Relaxed structures: P4/mbm KAlF4(102) on Pnna BiNbO4(100)

1 cell of KAlF4(102) on 1 of BiNbO4(100), with [010] along [001]; the film is strained by +0.0% and −0.2% in the plane and +0.3% along its normal. The learned potential PET-MAD placed the film on the substrate, for up to three pairs of terminations. DFT then relaxed up to 6 Å on each side of the interface, with the rest of the substrate held and the rest of the film rigid, and the same atoms of each slab alone.

The interface (14 Al, 14 Bi, 56 F, 14 K, 14 Nb and 56 O atoms), relaxed in r2SCAN+rVV10:
168
Lattice="4.9798 0 0 0 11.6724 0 0 0 53.76" pbc="T T F"
O 2.989 4.325 7.066
O 4.589 1.905 7.302
O 2.463 9.201 7.483
Bi 1.258 6.071 7.87
O 4.842 7.672 7.889
Bi 0.837 0.422 8.129
Nb 3.683 3.263 8.278
Nb 3.575 8.788 8.753
O 2.262 2.027 8.884
O 0.203 4.338 8.977
O 4.408 10.631 9.067
O 2.593 6.926 9.272
O 0.117 1.4 9.99
O 2.665 4.231 9.979
O 2.442 9.409 10.402
Nb 1.329 2.947 10.581
O 4.812 8.131 10.571
Bi 3.637 5.935 11.001
Bi 3.807 11.588 11.05
Nb 1.197 8.729 11.623
O 0.058 3.665 11.711
O 2.434 2.102 11.767
O 2.009 6.948 12.002
O 0.452 10.559 11.977
O 4.563 1.154 12.958
O 2.907 4.682 12.958
Nb 3.735 2.918 13.348
O 0.025 8.084 13.288
O 2.465 9.424 13.288
Bi 1.121 0 13.909
Bi 1.369 5.836 13.909
O 2.465 2.248 14.53
O 0.025 3.588 14.53
Nb 3.735 8.754 14.47
O 2.907 6.99 14.86
O 4.563 10.518 14.86
O 0.417 1.154 15.798
O 2.073 4.682 15.798
O 4.955 8.084 16.128
O 2.515 9.424 16.128
Nb 1.245 2.918 16.188
Bi 3.859 0 16.749
Bi 3.611 5.836 16.749
Nb 1.245 8.754 17.31
O 2.515 2.248 17.37
O 4.955 3.588 17.37
O 2.073 6.99 17.7
O 0.417 10.518 17.7
O 4.563 1.154 18.639
O 2.907 4.682 18.639
Nb 3.735 2.918 19.029
O 0.025 8.084 18.968
O 2.465 9.424 18.968
Bi 1.121 0 19.589
Bi 1.369 5.836 19.589
O 2.465 2.248 20.21
O 0.025 3.588 20.21
Nb 3.735 8.754 20.151
O 2.907 6.99 20.54
O 4.563 10.518 20.54
O 0.433 1.143 21.46
O 2.08 4.695 21.499
O 0.036 8.065 21.761
Nb 1.228 2.939 21.864
O 2.576 9.362 21.911
Bi 3.873 0.065 22.419
Bi 3.545 5.803 22.557
O 4.848 3.647 22.881
Nb 1.235 8.69 22.991
O 2.466 2.28 23.094
O 0.43 10.505 23.386
O 1.967 6.973 23.544
O 4.63 1.135 24.248
O 2.804 4.716 24.434
O 4.768 8.029 24.567
Nb 3.766 2.908 24.704
O 2.227 9.394 24.859
Bi 1.051 11.498 25.226
Bi 1.349 5.801 25.513
O 0.142 3.817 25.591
Nb 3.696 8.761 25.834
O 2.768 2.254 26.013
O 4.497 10.459 26.2
O 3.013 7.027 26.642
F 4.963 8.174 27.528
K 3.742 3.828 27.81
F 2.725 9.185 27.851
F 1.316 4.79 27.986
Al 3.476 7.585 28.406
F 4.438 6.119 28.964
F 1.987 6.897 29.179
F 3.399 2.097 29.544
Al 1.032 5.388 29.632
K 3.6 11.215 29.606
F 3.88 8.376 29.922
F 0.035 3.938 30.158
F 2.531 4.494 30.191
F 1.111 0.017 30.794
Al 3.541 3.12 30.95
F 0.835 6.112 31.213
K 1.105 8.986 31.163
F 2.02 2.383 31.603
F 4.539 1.827 31.758
F 3.536 9.59 32.136
Al 1.075 0.995 32.285
K 3.525 6.828 32.316
F 3.695 4.107 32.402
F 2.61 0.18 32.814
F 0.107 11.341 33.094
F 1.069 7.477 33.428
K 1.059 4.686 33.623
Al 3.548 10.525 33.623
F 1.055 1.899 33.821
F 2.002 9.725 34.124
F 4.493 9.207 34.432
F 3.544 5.36 34.734
K 3.549 2.57 34.934
Al 1.058 8.407 34.932
F 3.553 11.455 35.128
F 2.604 7.606 35.43
F 0.114 7.089 35.739
F 1.063 3.244 36.042
K 1.059 0.45 36.241
Al 3.548 6.289 36.241
F 1.055 9.335 36.438
F 2.002 5.489 36.741
F 4.493 4.971 37.049
F 3.544 1.124 37.352
Al 1.058 4.171 37.549
K 3.549 10.006 37.551
F 3.553 7.219 37.746
F 2.604 3.37 38.047
F 0.114 2.853 38.356
F 1.063 10.68 38.66
Al 3.548 2.053 38.858
K 1.059 7.887 38.858
F 1.055 5.099 39.055
F 2.002 1.253 39.358
F 4.493 0.736 39.666
F 3.544 8.561 39.969
K 3.549 5.77 40.168
Al 1.058 11.607 40.166
F 3.553 2.983 40.363
F 2.582 10.776 40.71
F 0.107 10.296 40.99
F 1.168 6.39 41.374
K 1.037 3.687 41.451
Al 3.555 9.441 41.526
F 1.065 0.9 41.662
F 2.039 8.629 42.109
F 4.526 8.106 42.264
F 3.413 4.418 42.358
K 3.606 1.331 42.462
Al 1.05 7.293 42.898
F 3.585 10.42 43.005
F 0.052 5.909 43.592
F 2.524 6.453 43.577
Al 3.509 4.975 44.006
K 1.024 10.775 44.132
F 1.976 1.627 44.264
F 4.585 3.452 44.287
F 1.995 4.06 44.434
F 0.929 8.175 44.412
Al 0.905 2.604 45.184
F 4.882 1.23 45.466
F 3.671 5.5 45.667
K 1.155 6 46.175
F 1.084 3.347 46.684

The strained slab of P4/mbm KAlF4(102) alone (14 Al, 56 F and 14 K atoms), relaxed in r2SCAN+rVV10:
84
Lattice="4.9798 0 0 0 11.6724 0 0 0 33.6" pbc="T T F"
F 3.55 7.121 7.035
K 3.65 4.463 7.526
F 1.187 4.987 8.041
F 2.359 9.222 8.297
Al 3.384 7.856 8.536
F 3.416 2.293 9.283
F 4.484 6.408 9.284
F 4.501 8.848 9.376
F 2.106 7.007 9.455
K 3.547 11.361 9.592
Al 1.018 5.486 9.702
F 0.033 4.01 10.126
F 2.541 4.552 10.123
F 1.105 0.026 10.69
Al 3.539 3.162 10.796
K 1.126 9.104 11.204
F 2.037 2.345 11.433
F 0.911 6.037 11.354
F 4.531 1.817 11.573
F 3.557 9.548 12.027
Al 1.066 1.008 12.163
F 3.661 4.046 12.33
K 3.521 6.752 12.269
F 2.597 0.152 12.699
F 0.093 11.345 12.979
F 1.072 7.481 13.345
K 1.061 4.677 13.522
Al 3.549 10.515 13.522
F 1.056 1.889 13.719
F 2.003 9.715 14.022
F 4.494 9.198 14.33
F 3.546 5.35 14.633
K 3.55 2.56 14.832
Al 1.06 8.397 14.83
F 3.554 11.445 15.027
F 2.605 7.596 15.328
F 0.115 7.079 15.637
F 1.065 3.234 15.941
K 1.061 0.441 16.139
Al 3.549 6.279 16.139
F 1.056 9.325 16.336
F 2.003 5.479 16.639
F 4.494 4.962 16.947
F 3.546 1.115 17.25
Al 1.06 4.161 17.448
K 3.55 9.997 17.449
F 3.554 7.209 17.644
F 2.605 3.361 17.945
F 0.115 2.843 18.254
F 1.065 10.671 18.558
Al 3.549 2.043 18.756
K 1.061 7.877 18.756
F 1.056 5.09 18.953
F 2.003 1.244 19.256
F 4.494 0.726 19.564
F 3.546 8.551 19.867
K 3.55 5.761 20.066
Al 1.06 11.598 20.065
F 3.554 2.974 20.261
F 2.584 10.766 20.608
F 0.108 10.286 20.888
K 1.038 3.677 21.349
F 1.169 6.381 21.273
Al 3.557 9.432 21.424
F 1.067 0.891 21.561
F 2.041 8.62 22.007
F 4.528 8.097 22.162
F 3.415 4.408 22.256
K 3.607 1.321 22.36
Al 1.052 7.283 22.796
F 3.586 10.411 22.904
F 0.054 5.9 23.49
F 2.526 6.443 23.475
Al 3.511 4.966 23.905
K 1.026 10.766 24.03
F 1.978 1.617 24.162
F 4.586 3.442 24.185
F 1.996 4.051 24.332
F 0.93 8.166 24.31
Al 0.906 2.594 25.082
F 4.883 1.22 25.364
F 3.673 5.49 25.566
K 1.157 5.99 26.073
F 1.086 3.338 26.582

The interface (14 Al, 14 Bi, 56 F, 14 K, 14 Nb and 56 O atoms), relaxed in r2SCAN+rVV10:
168
Lattice="4.9798 0 0 0 11.6724 0 0 0 53.76" pbc="T T F"
O 2.989 4.325 7.049
O 4.589 1.905 7.285
O 2.463 9.201 7.465
Bi 1.258 6.071 7.853
O 4.842 7.672 7.872
Bi 0.837 0.422 8.111
Nb 3.683 3.263 8.261
Nb 3.575 8.788 8.736
O 2.262 2.027 8.867
O 0.203 4.338 8.96
O 4.408 10.631 9.05
O 2.593 6.926 9.255
O 0.117 1.4 9.973
O 2.665 4.231 9.962
O 2.442 9.409 10.385
Nb 1.329 2.947 10.564
O 4.812 8.131 10.554
Bi 3.637 5.935 10.984
Bi 3.807 11.588 11.033
Nb 1.197 8.729 11.606
O 0.058 3.665 11.694
O 2.434 2.102 11.75
O 2.009 6.948 11.985
O 0.452 10.559 11.96
O 4.563 1.154 12.941
O 2.907 4.682 12.941
Nb 3.735 2.918 13.331
O 0.025 8.084 13.271
O 2.465 9.424 13.271
Bi 1.121 0 13.892
Bi 1.369 5.836 13.892
O 2.465 2.248 14.513
O 0.025 3.588 14.513
Nb 3.735 8.754 14.453
O 2.907 6.99 14.843
O 4.563 10.518 14.843
O 0.417 1.154 15.781
O 2.073 4.682 15.781
O 4.955 8.084 16.111
O 2.515 9.424 16.111
Nb 1.245 2.918 16.171
Bi 3.859 0 16.732
Bi 3.611 5.836 16.732
Nb 1.245 8.754 17.293
O 2.515 2.248 17.353
O 4.955 3.588 17.353
O 2.073 6.99 17.683
O 0.417 10.518 17.683
O 4.563 1.154 18.622
O 2.907 4.682 18.622
Nb 3.735 2.918 19.011
O 0.025 8.084 18.951
O 2.465 9.424 18.951
Bi 1.121 0 19.572
Bi 1.369 5.836 19.572
Nb 3.735 8.754 20.133
O 2.465 2.248 20.193
O 0.025 3.588 20.193
O 2.907 6.99 20.523
O 4.563 10.518 20.523
O 0.438 1.124 21.453
O 2.058 4.705 21.485
Nb 1.212 2.938 21.829
O 0.025 8.092 21.793
O 2.517 9.409 21.819
Bi 3.865 0.014 22.409
Bi 3.541 5.848 22.524
O 4.809 3.607 22.826
Nb 1.258 8.719 23.003
O 2.415 2.235 23.095
O 0.37 10.494 23.469
O 2.104 7.088 23.557
O 4.586 1.181 24.242
O 2.698 4.688 24.299
Nb 3.699 2.957 24.614
O 4.923 7.968 24.641
O 2.557 9.76 24.613
Bi 1.209 0.052 25.117
O 0.093 3.939 25.488
Bi 1.339 5.709 25.596
Nb 3.917 9.093 25.742
O 2.709 2.325 25.95
O 4.83 10.634 26.348
F 3.407 5.965 26.912
O 2.865 8.47 27.109
F 0.218 7.728 27.297
K 3.918 3.595 27.822
F 1.383 4.535 27.971
Al 3.723 7.259 28.193
F 2.25 6.615 29.124
F 4.696 5.991 29.159
F 3.66 1.828 29.5
F 3.978 8.392 29.533
Al 1.265 5.143 29.631
K 3.853 11.008 29.653
F 2.75 4.189 30.123
F 0.256 3.696 30.181
F 1.337 11.395 30.738
Al 3.769 2.841 30.915
K 1.32 8.643 30.958
F 1.181 5.834 31.239
F 2.251 2.074 31.54
F 4.769 1.539 31.72
F 3.776 9.268 32.069
Al 1.307 0.692 32.232
K 3.771 6.53 32.302
F 3.883 3.812 32.377
F 2.845 11.541 32.748
F 0.338 11.038 33.033
F 1.304 7.181 33.375
K 1.296 4.379 33.567
Al 3.785 10.218 33.567
F 1.292 1.591 33.765
F 2.239 9.418 34.068
F 4.73 8.9 34.375
F 3.781 5.053 34.678
K 3.786 2.263 34.877
Al 1.295 8.1 34.876
F 3.79 11.148 35.072
F 2.841 7.299 35.374
F 0.351 6.782 35.683
F 1.3 2.937 35.986
K 1.296 0.143 36.184
Al 3.785 5.982 36.184
F 1.292 9.028 36.382
F 2.239 5.182 36.685
F 4.73 4.665 36.992
F 3.781 0.817 37.295
Al 1.295 3.864 37.493
K 3.786 9.699 37.494
F 3.79 6.912 37.689
F 2.841 3.063 37.991
F 0.351 2.546 38.3
F 1.3 10.373 38.603
Al 3.785 1.746 38.801
K 1.296 7.58 38.801
F 1.292 4.792 38.999
F 2.239 0.946 39.302
F 4.73 0.429 39.609
F 3.781 8.254 39.912
K 3.786 5.463 40.112
Al 1.295 11.3 40.11
F 3.79 2.676 40.306
F 2.825 10.479 40.638
F 0.35 9.979 40.923
F 1.21 6.111 41.234
K 1.332 3.343 41.279
Al 3.795 9.153 41.459
F 1.287 0.596 41.607
F 2.283 8.305 41.985
F 4.769 7.879 42.289
F 3.989 3.909 42.397
K 3.728 1.104 42.55
Al 1.296 6.978 42.786
F 3.785 10.149 42.923
F 2.768 5.968 43.159
F 0.282 5.701 43.609
Al 3.786 4.681 43.953
K 1.342 10.4 43.966
F 2.278 3.589 44.161
F 1.392 7.806 44.326
F 0.437 1.122 44.361
F 4.885 3.47 44.739
F 2.724 1.261 45.093
Al 1.381 2.34 45.129
F 3.55 5.435 45.515
K 1.106 5.629 46.188
F 1.39 2.966 46.7

The strained slab of P4/mbm KAlF4(102) alone (14 Al, 56 F and 14 K atoms), relaxed in r2SCAN+rVV10:
84
Lattice="4.9798 0 0 0 11.6724 0 0 0 33.6" pbc="T T F"
F 3.884 6.757 6.978
K 3.894 4.08 7.48
F 1.425 4.576 8.005
F 2.675 8.87 8.142
Al 3.641 7.482 8.473
F 4.717 6.017 9.226
F 3.671 1.945 9.274
F 2.318 6.651 9.328
F 4.647 8.43 9.494
K 3.78 11.008 9.584
Al 1.263 5.127 9.654
F 0.288 3.664 10.131
F 2.794 4.214 10.086
F 1.341 11.37 10.682
Al 3.783 2.829 10.782
K 1.376 8.774 11.211
F 1.183 5.73 11.296
F 2.274 2.021 11.413
F 4.769 1.491 11.571
F 3.799 9.243 12.018
Al 1.308 0.69 12.155
K 3.782 6.436 12.203
F 3.895 3.728 12.309
F 2.842 11.516 12.688
F 0.338 11.032 12.974
F 1.314 7.165 13.331
K 1.302 4.367 13.51
Al 3.791 10.206 13.509
F 1.298 1.579 13.707
F 2.245 9.406 14.01
F 4.736 8.888 14.318
F 3.787 5.041 14.62
K 3.792 2.251 14.82
Al 1.301 8.088 14.818
F 3.796 11.136 15.014
F 2.847 7.287 15.316
F 0.357 6.77 15.625
F 1.306 2.925 15.928
K 1.302 0.131 16.127
Al 3.791 5.97 16.127
F 1.298 9.016 16.324
F 2.245 5.17 16.627
F 4.736 4.652 16.935
F 3.787 0.805 17.238
Al 1.301 3.852 17.435
K 3.792 9.687 17.437
F 3.796 6.9 17.632
F 2.847 3.051 17.933
F 0.357 2.534 18.242
F 1.306 10.361 18.546
Al 3.791 1.734 18.744
K 1.302 7.568 18.744
F 1.298 4.78 18.941
F 2.245 0.934 19.244
F 4.736 0.417 19.552
F 3.787 8.242 19.855
K 3.792 5.451 20.054
Al 1.301 11.288 20.052
F 3.796 2.664 20.249
F 2.831 10.467 20.58
F 0.356 9.967 20.866
K 1.337 3.331 21.222
F 1.215 6.099 21.177
Al 3.8 9.141 21.401
F 1.293 0.584 21.55
F 2.289 8.293 21.927
F 4.775 7.867 22.232
F 3.995 3.897 22.339
K 3.734 1.092 22.493
Al 1.302 6.966 22.729
F 3.791 10.137 22.865
F 2.774 5.956 23.101
F 0.287 5.689 23.551
Al 3.792 4.67 23.896
K 1.348 10.388 23.908
F 2.284 3.577 24.104
F 0.443 1.11 24.303
F 1.398 7.794 24.268
F 4.891 3.458 24.681
F 2.73 1.249 25.035
Al 1.387 2.328 25.072
F 3.556 5.423 25.457
K 1.111 5.617 26.13
F 1.396 2.954 26.642
